Relaxed structures: Co2Al5 with Fe on 2 of 8 Co sites

The cell and atoms relaxed within their starting symmetry. The learned potential PET-MAD chose the sites of any additives.

The crystal (Al20Co6Fe2), relaxed in r2SCAN:
{"group": "Amm2", "cell": {"a": 7.578, "b": 7.604, "c": 13.189}, "sites": [["Al", "2a", 0, 0, 0.4657], ["Al", "2b", 0.5, 0, 0.5317], ["Al", "4c", 0.1923, 0, 0.8043], ["Al", "4c", 0.2574, 0, 0.0005], ["Al", "4c", 0.3109, 0, 0.1948], ["Al", "4d", 0, 0.2018, 0.266], ["Al", "4e", 0.5, 0.2029, 0.7341], ["Al", "8f", 0.1893, 0.21, 0.5974], ["Al", "8f", 0.3099, 0.2083, 0.4028], ["Co", "2a", 0, 0, 0.1271], ["Co", "2a", 0, 0, 0.666], ["Co", "2b", 0.5, 0, 0.3339], ["Co", "2b", 0.5, 0, 0.8719], ["Co", "4e", 0.5, 0.1907, 0.0639], ["Fe", "4d", 0, 0.1811, 0.9378]]}
